Relaxed structures: Pm-3m HfRu(110) on P4/mmm Ba2Nb5O9(001)

6 cells of HfRu(110) on 5 of Ba2Nb5O9(001), with [001] along [120]; the film is strained by +2.4% and −3.5% in the plane and +0.0% along its normal. The learned potential PET-MAD placed the film on the substrate, for up to three pairs of terminations. DFT then relaxed up to 6 Å on each side of the interface, with the rest of the substrate held and the rest of the film rigid, and the same atoms of each slab alone.

The interface (10 Ba, 36 Hf, 25 Nb, 45 O and 36 Ru atoms), relaxed in r2SCAN+rVV10:
152
Lattice="4.1681 8.3361 0 -8.3361 4.1681 0 0 0 38.4" pbc="T T F"
O -2.09 2.077 7.212
O -6.258 6.245 7.212
O -2.09 6.245 7.212
O 2.078 6.245 7.212
O -2.09 10.414 7.212
Ba -8.329 4.166 7.343
Ba -4.161 4.166 7.343
Ba 0.007 4.166 7.343
Ba -4.161 8.334 7.343
Ba 0.007 8.334 7.343
Nb -2.084 2.082 9.189
O -0.001 2.082 9.172
O -6.25 4.165 9.172
O -2.082 4.165 9.172
Nb -6.252 6.25 9.189
O -4.169 6.25 9.172
Nb -2.084 6.25 9.189
O -0.001 6.25 9.172
Nb 2.084 6.25 9.189
O -6.25 8.332 9.172
O -2.082 8.332 9.172
O 2.086 8.332 9.172
O -4.169 10.418 9.172
Nb -2.084 10.418 9.189
O -0.001 10.418 9.172
O -2.086 2.081 11.163
O -6.254 6.249 11.163
O -2.086 6.249 11.163
O 2.082 6.249 11.163
O -2.086 10.417 11.163
Ba -8.335 4.167 11.312
Ba -4.167 4.167 11.312
Ba 0.001 4.167 11.312
Ba -4.167 8.335 11.312
Ba 0.001 8.335 11.312
O -0.001 10.418 13.111
O 0.006 2.091 13.201
O -6.262 4.171 13.201
O -2.069 4.174 13.175
O 2.083 4.166 13.195
O -4.168 6.244 13.222
O -0.002 6.256 13.221
O -2.1 8.327 13.177
O 2.093 8.33 13.202
O -4.176 10.411 13.195
Nb -2.075 2.082 13.312
Nb 2.078 6.248 13.33
Nb -6.248 6.252 13.33
Nb -2.085 6.25 13.319
Nb -2.095 10.419 13.311
Nb -0.001 10.418 15.196
Nb 0.008 2.09 15.322
Nb -6.267 4.174 15.335
O -4.175 4.168 15.287
Nb -2.085 4.199 15.28
O 0.005 4.183 15.294
Nb 2.083 4.165 15.323
O -4.174 8.318 15.293
Nb -2.086 8.301 15.283
O 0.004 8.333 15.288
Nb 2.096 8.329 15.334
O 4.167 8.335 15.315
Nb -4.178 10.411 15.314
Nb -4.197 6.239 15.367
Nb 0.028 6.262 15.365
O -0.005 10.417 17.242
Nb -2.185 2.187 17.256
Nb -1.995 10.315 17.256
O -0.072 2.209 17.417
O -6.274 4.071 17.427
O -1.906 4.209 17.397
Nb -6.398 6.223 17.436
Nb 2.232 6.278 17.431
O -6.248 8.334 17.388
O -2.268 8.29 17.403
O 2.108 8.431 17.43
O -4.1 10.306 17.406
O -4.231 6.15 17.492
Nb -2.08 6.248 17.512
O 0.066 6.344 17.492
Hf -0.814 3.731 19.531
Hf -3.329 8.744 19.545
Hf -6.247 3.352 19.741
Hf -4.627 5.932 19.673
Hf 0.476 6.55 19.677
Ru -6.24 8.325 19.688
Hf 2.105 9.124 19.731
Ru 0.7 1.431 19.921
Ru -4.842 11.046 19.918
Ru -3.47 3.407 19.959
Ru -2.075 6.239 20.034
Ru -0.673 9.073 19.96
Ru -1.371 2.386 22.026
Ru 0.008 5.171 22.035
Hf -6.935 6.955 21.981
Ru -4.155 7.309 22.036
Hf -5.548 9.694 21.982
Ru -2.774 10.094 22.028
Hf 0.013 10.407 22.033
Ru -5.539 4.542 22.063
Hf -2.758 4.809 22.08
Hf -1.388 7.67 22.081
Ru 1.394 7.938 22.061
Hf -4.158 12.492 22.061
Ru -3.461 3.459 24.346
Hf -0.666 3.8 24.302
Ru -7.63 5.55 24.329
Hf -4.859 5.906 24.305
Ru -2.073 6.24 24.345
Hf 0.713 6.574 24.305
Ru -6.241 8.324 24.326
Hf -3.48 8.68 24.303
Ru -0.685 9.021 24.346
Hf 2.097 9.364 24.313
Ru -4.853 11.099 24.328
Hf -2.074 11.452 24.313
Ru -1.378 2.419 26.586
Ru -5.546 4.503 26.586
Hf -2.768 4.851 26.586
Ru 0.011 5.198 26.586
Hf -6.936 6.935 26.586
Ru -4.157 7.282 26.586
Hf -1.378 7.629 26.586
Ru 1.4 7.977 26.586
Hf -5.546 9.713 26.586
Ru -2.768 10.061 26.586
Hf 0.011 10.408 26.586
Hf -4.157 12.492 26.586
Ru -3.462 3.46 28.876
Hf -0.681 3.81 28.912
Ru -7.629 5.544 28.876
Hf -4.848 5.894 28.912
Ru -2.072 6.238 28.876
Hf 0.709 6.589 28.912
Ru -6.24 8.322 28.876
Hf -3.459 8.673 28.912
Ru -0.683 9.017 28.876
Hf 2.098 9.368 28.912
Ru -4.851 11.101 28.876
Hf -2.07 11.452 28.912
Ru -1.374 2.418 30.985
Ru -5.542 4.502 30.985
Ru 0.015 5.197 30.985
Ru -4.153 7.281 30.985
Ru 1.405 7.975 30.985
Ru -2.763 10.059 30.985
Hf -2.765 4.855 31.19
Hf -6.933 6.939 31.19
Hf -1.376 7.633 31.19
Hf -5.544 9.717 31.19
Hf 0.013 10.412 31.19
Hf -4.155 12.496 31.19

The strained slab of Pm-3m HfRu(110) alone (36 Hf and 36 Ru atoms), relaxed in r2SCAN+rVV10:
72
Lattice="4.1681 8.3361 0 -8.3361 4.1681 0 0 0 25.6" pbc="T T F"
Hf -0.689 3.81 7.101
Hf -4.858 5.895 7.101
Hf 0.7 6.589 7.101
Hf -3.468 8.673 7.101
Hf 2.089 9.367 7.101
Hf -2.079 11.451 7.101
Ru -3.467 3.463 7.264
Ru -7.635 5.547 7.264
Ru -2.078 6.242 7.265
Ru -6.246 8.326 7.265
Ru -0.69 9.021 7.265
Ru -4.858 11.105 7.265
Ru -1.383 2.421 9.396
Ru -5.551 4.505 9.396
Hf -2.773 4.853 9.371
Ru 0.006 5.2 9.396
Hf -6.941 6.937 9.371
Ru -4.162 7.284 9.396
Hf -1.384 7.631 9.371
Ru 1.395 7.979 9.396
Hf -5.552 9.716 9.371
Ru -2.773 10.063 9.396
Hf 0.006 10.41 9.371
Hf -4.163 12.494 9.371
Ru -3.468 3.464 11.683
Hf -0.689 3.811 11.663
Ru -7.636 5.548 11.683
Hf -4.857 5.895 11.663
Ru -2.079 6.242 11.683
Hf 0.7 6.59 11.663
Ru -6.247 8.326 11.683
Hf -3.468 8.674 11.663
Ru -0.689 9.021 11.683
Hf 2.09 9.368 11.663
Ru -4.857 11.105 11.683
Hf -2.078 11.452 11.663
Ru -1.384 2.422 13.936
Ru -5.552 4.506 13.936
Hf -2.773 4.853 13.936
Ru 0.005 5.2 13.936
Hf -6.941 6.937 13.936
Ru -4.163 7.284 13.936
Hf -1.384 7.632 13.936
Ru 1.395 7.979 13.936
Hf -5.552 9.716 13.936
Ru -2.773 10.063 13.936
Hf 0.005 10.41 13.936
Hf -4.163 12.495 13.936
Ru -3.467 3.462 16.225
Ru -7.635 5.546 16.225
Ru -2.078 6.241 16.225
Ru -6.246 8.325 16.225
Ru -0.688 9.019 16.225
Ru -4.856 11.103 16.225
Hf -0.686 3.813 16.261
Hf -4.854 5.897 16.261
Hf 0.703 6.591 16.261
Hf -3.465 8.675 16.261
Hf 2.093 9.37 16.261
Hf -2.075 11.454 16.261
Ru -1.38 2.42 18.334
Ru -5.548 4.504 18.334
Ru 0.01 5.199 18.334
Ru -4.158 7.283 18.334
Ru 1.399 7.978 18.334
Ru -2.769 10.062 18.334
Hf -2.771 4.857 18.54
Hf -6.939 6.941 18.54
Hf -1.382 7.636 18.54
Hf -5.55 9.72 18.54
Hf 0.008 10.415 18.54
Hf -4.16 12.498 18.54

The interface (10 Ba, 36 Hf, 25 Nb, 45 O and 36 Ru atoms), relaxed in r2SCAN+rVV10:
152
Lattice="4.1681 8.3361 0 -8.3361 4.1681 0 0 0 38.4" pbc="T T F"
O -4.167 2.089 6.806
O 0.001 2.089 6.806
O -6.254 4.17 6.804
O -2.086 4.17 6.804
O 2.082 4.17 6.804
O -4.167 6.257 6.806
O 0.001 6.257 6.806
O -2.086 8.338 6.804
O 2.082 8.338 6.804
O -4.167 10.425 6.806
Nb -2.077 2.091 6.921
Nb -6.245 6.259 6.921
Nb -2.078 6.259 6.921
Nb 2.091 6.259 6.921
Nb -2.078 10.427 6.921
Nb -4.167 2.083 8.861
Nb 0.001 2.083 8.861
Nb -6.249 4.161 8.861
Nb -2.081 4.161 8.861
Nb -4.167 6.251 8.861
Nb 0.001 6.251 8.861
Nb -6.249 8.329 8.861
Nb -2.081 8.329 8.861
Nb 2.087 8.329 8.861
Nb -4.167 10.419 8.861
O -8.334 4.167 8.968
O -4.166 4.167 8.968
O 0.002 4.167 8.968
O -4.166 8.335 8.968
O 0.002 8.335 8.968
Nb -2.082 2.085 10.92
Nb -6.25 6.253 10.92
Nb -2.082 6.253 10.92
Nb 2.086 6.253 10.92
Nb -2.082 10.421 10.92
O -4.168 2.084 11.032
O 0 2.084 11.032
O -6.252 4.168 11.032
O -2.084 4.168 11.032
O 2.084 4.168 11.032
O -4.168 6.252 11.032
O 0 6.252 11.032
O -2.084 8.336 11.032
O 2.084 8.336 11.032
O -4.168 10.42 11.032
Ba -0.005 0.008 12.977
O -2.037 2.102 13.031
Ba -4.165 4.167 12.975
Ba 0.007 4.171 12.975
O -2.117 6.23 13.015
O 2.102 6.214 13.002
Ba -4.156 8.338 12.973
Ba 0 8.342 12.966
O -2.101 10.47 13.007
O -6.259 6.255 13.149
O -4.175 2.104 14.92
O 0.008 6.242 14.922
O -2.087 8.341 14.936
O 2.092 8.338 14.928
Nb -2.087 2.106 15.04
O -2.077 4.161 15.02
Nb -2.074 6.229 15.026
Nb 2.099 6.259 15.012
O -4.165 10.435 14.982
Nb -2.091 10.447 15.02
O -6.26 4.207 15.101
O -4.179 6.242 15.088
Nb -6.236 6.256 15.096
O -6.225 8.316 15.085
O 0.027 2.101 15.154
O -2.259 1.968 16.911
O -1.977 6.308 16.89
O 2.04 6.328 16.87
Ba -0.035 8.342 16.918
O -2.041 10.361 16.881
Ba -4.015 8.349 17.015
Ba -4.19 4.09 17.1
Ba 0.097 4.26 17.081
Ba 3.982 8.356 17.098
O -6.142 6.309 17.319
Hf -6.071 6.354 19.473
Hf 1.056 9.834 20.186
Ru -0.356 1.82 20.3
Ru -4.554 3.93 20.318
Hf -1.79 4.282 20.311
Ru 0.973 4.62 20.321
Ru -3.24 6.727 20.299
Hf -0.387 7.056 20.28
Hf -4.629 9.09 20.335
Ru -1.722 9.443 20.349
Hf -3.115 11.904 20.326
Ru 2.375 7.398 20.369
Hf 0.366 3.187 22.419
Hf -3.937 5.35 22.419
Ru -2.468 2.884 22.505
Ru -6.637 4.952 22.524
Ru -1.094 5.659 22.519
Hf 1.679 6.004 22.5
Ru -5.268 7.739 22.535
Hf -2.48 8.082 22.47
Ru 0.312 8.442 22.513
Hf 3.087 8.789 22.472
Ru -3.861 10.511 22.527
Hf -1.053 10.859 22.479
Ru -0.388 1.84 24.785
Ru -4.551 3.921 24.784
Hf -1.781 4.268 24.752
Ru 0.993 4.612 24.786
Hf -5.949 6.349 24.773
Ru -3.171 6.694 24.784
Hf -0.396 7.048 24.781
Ru 2.39 7.394 24.784
Hf -4.558 9.123 24.776
Ru -1.774 9.475 24.782
Hf 1.008 9.826 24.78
Hf -3.16 11.911 24.769
Ru -2.473 2.877 27.043
Hf 0.306 3.225 27.043
Ru -6.641 4.961 27.043
Hf -3.862 5.309 27.043
Ru -1.083 5.656 27.043
Hf 1.695 6.003 27.043
Ru -5.251 7.74 27.043
Hf -2.473 8.087 27.043
Ru 0.306 8.435 27.043
Hf 3.085 8.782 27.043
Ru -3.862 10.519 27.043
Hf -1.083 10.866 27.043
Ru -0.388 1.834 29.332
Ru -4.556 3.918 29.332
Ru 1.002 4.612 29.332
Ru -3.166 6.696 29.332
Ru 2.391 7.391 29.332
Ru -1.777 9.475 29.332
Hf -1.775 4.268 29.368
Hf -5.943 6.352 29.368
Hf -0.385 7.047 29.368
Hf -4.553 9.131 29.368
Hf 1.004 9.826 29.368
Hf -3.164 11.91 29.368
Ru -2.468 2.876 31.441
Ru -6.636 4.96 31.441
Ru -1.079 5.654 31.441
Ru -5.247 7.739 31.441
Ru 0.31 8.433 31.441
Ru -3.858 10.517 31.441
Hf 0.308 3.229 31.646
Hf -3.86 5.313 31.646
Hf 1.698 6.008 31.646
Hf -2.47 8.091 31.646
Hf 3.087 8.786 31.646
Hf -1.081 10.87 31.646
